Relaxed structures: Fm-3m Rh(100) on Pnma Ba3GeO(010)

8 cells of Rh(100) on 1 of Ba3GeO(010), with [010] along [001]; the film is strained by +0.0% and −1.1% in the plane and +0.6% along its normal. The learned potential PET-MAD placed the film on the substrate, for up to three pairs of terminations. DFT then relaxed up to 6 Å on each side of the interface, with the rest of the substrate held and the rest of the film rigid, and the same atoms of each slab alone.

The interface (Ba30Ge10O10Rh56), relaxed in r2SCAN+rVV10:
106
Lattice="7.5074 0 0 0 7.5859 0 0 0 53.76" pbc="T T F"
O 4.145 3.684 7.214
Ba 5.199 1.669 7.276
Ba 5.694 5.381 7.383
Ba 2.91 3.92 9.354
Ba 0.664 0.147 9.534
Ge 7.208 3.423 9.512
Ge 3.862 7.307 9.61
Ba 5.843 5.399 11.741
Ba 5.333 1.646 11.766
O 0.057 7.572 12.096
O 3.684 3.782 12.191
Ba 1.61 2.164 12.586
Ba 2.143 5.957 12.586
Ge 3.682 0.236 14.859
Ba 4.296 3.687 14.859
Ge 0.071 4.029 14.859
Ba 6.965 7.48 14.859
Ba 1.61 2.164 17.131
Ba 2.143 5.957 17.131
O 0 0 17.534
O 3.754 3.793 17.534
Ba 5.364 1.629 17.937
Ba 5.897 5.422 17.937
Ba 0.542 0.106 20.209
Ge 7.436 3.557 20.209
Ba 3.212 3.899 20.209
Ge 3.825 7.35 20.209
Ba 5.364 1.629 22.482
Ba 5.897 5.422 22.482
O 0 0 22.884
O 3.754 3.793 22.884
Ba 1.61 2.164 23.287
Ba 2.143 5.957 23.287
Ge 3.682 0.236 25.56
Ba 4.296 3.687 25.56
Ge 0.071 4.029 25.56
Ba 6.965 7.48 25.56
Ba 1.61 2.164 27.832
Ba 2.143 5.957 27.832
O 7.415 0.166 27.911
O 3.846 3.957 27.916
Ba 5.472 1.949 28.595
Ba 5.791 5.745 28.591
Ge 0.044 3.786 30.503
Ge 3.712 7.576 30.514
Ba 1.98 1.943 32.513
Ba 1.934 5.568 32.514
Ba 5.585 1.998 32.596
Ba 5.521 5.611 32.591
O 3.746 3.775 32.965
Rh 3.693 3.784 35.103
Rh 7.45 3.786 35.264
Rh 3.692 7.579 35.262
Rh 7.45 7.578 35.277
Rh 1.794 1.871 35.352
Rh 5.588 1.869 35.364
Rh 1.796 5.704 35.352
Rh 5.591 5.701 35.364
Rh 3.69 1.902 37.141
Rh 1.833 3.787 37.133
Rh 5.557 3.785 37.139
Rh 3.692 5.669 37.139
Rh 7.449 1.897 37.166
Rh 7.45 5.674 37.167
Rh 1.825 7.579 37.161
Rh 5.562 7.578 37.163
Rh 3.693 3.786 39.038
Rh 1.822 1.893 39.064
Rh 5.566 1.893 39.064
Rh 7.448 3.786 39.053
Rh 1.821 5.677 39.064
Rh 5.566 5.678 39.064
Rh 3.693 7.578 39.054
Rh 7.447 7.579 39.053
Rh 3.694 1.889 40.958
Rh 7.447 1.889 40.958
Rh 1.817 3.785 40.958
Rh 5.571 3.785 40.958
Rh 3.694 5.682 40.958
Rh 7.447 5.682 40.958
Rh 1.817 7.579 40.958
Rh 5.571 7.579 40.958
Rh 1.816 1.889 42.86
Rh 5.57 1.889 42.86
Rh 3.693 3.786 42.86
Rh 7.447 3.786 42.86
Rh 1.816 5.682 42.86
Rh 5.57 5.682 42.86
Rh 3.693 7.579 42.86
Rh 7.447 7.579 42.86
Rh 3.693 1.887 44.761
Rh 7.447 1.887 44.761
Rh 1.816 3.784 44.761
Rh 5.57 3.784 44.761
Rh 3.693 5.681 44.761
Rh 7.447 5.681 44.761
Rh 1.816 7.577 44.761
Rh 5.57 7.577 44.761
Rh 1.818 1.888 46.584
Rh 5.572 1.888 46.584
Rh 3.695 3.785 46.584
Rh 7.449 3.785 46.584
Rh 1.818 5.681 46.584
Rh 5.572 5.681 46.584
Rh 3.695 7.578 46.584
Rh 7.449 7.578 46.584

The strained slab of Fm-3m Rh(100) alone (Rh56), relaxed in r2SCAN+rVV10:
56
Lattice="7.5074 0 0 0 7.5859 0 0 0 25.6" pbc="T T F"
Rh 1.816 1.889 7.16
Rh 5.57 1.889 7.16
Rh 3.692 3.785 7.16
Rh 7.447 3.785 7.16
Rh 1.816 5.681 7.16
Rh 5.57 5.682 7.16
Rh 3.692 7.578 7.16
Rh 7.447 7.578 7.16
Rh 3.693 1.889 8.995
Rh 7.446 1.889 8.995
Rh 1.816 3.785 8.996
Rh 5.569 3.785 8.995
Rh 3.693 5.682 8.995
Rh 7.446 5.682 8.995
Rh 1.816 7.578 8.995
Rh 5.569 7.578 8.995
Rh 1.816 1.889 10.902
Rh 5.57 1.889 10.902
Rh 3.693 3.785 10.903
Rh 7.446 3.785 10.902
Rh 1.816 5.682 10.903
Rh 5.57 5.682 10.902
Rh 3.693 7.578 10.903
Rh 7.446 7.578 10.903
Rh 3.693 1.889 12.8
Rh 7.446 1.889 12.8
Rh 1.816 3.785 12.8
Rh 5.57 3.785 12.8
Rh 3.693 5.682 12.8
Rh 7.446 5.682 12.8
Rh 1.816 7.578 12.8
Rh 5.57 7.578 12.8
Rh 1.815 1.889 14.703
Rh 5.569 1.889 14.703
Rh 3.692 3.786 14.703
Rh 7.446 3.786 14.703
Rh 1.815 5.682 14.703
Rh 5.569 5.682 14.703
Rh 3.692 7.579 14.703
Rh 7.446 7.579 14.703
Rh 3.692 1.887 16.604
Rh 7.446 1.887 16.604
Rh 1.815 3.784 16.604
Rh 5.569 3.784 16.604
Rh 3.692 5.68 16.604
Rh 7.446 5.68 16.604
Rh 1.815 7.577 16.604
Rh 5.569 7.577 16.604
Rh 1.817 1.888 18.426
Rh 5.571 1.888 18.426
Rh 3.694 3.785 18.426
Rh 7.448 3.785 18.426
Rh 1.817 5.681 18.426
Rh 5.571 5.681 18.426
Rh 3.694 7.578 18.426
Rh 7.448 7.578 18.426
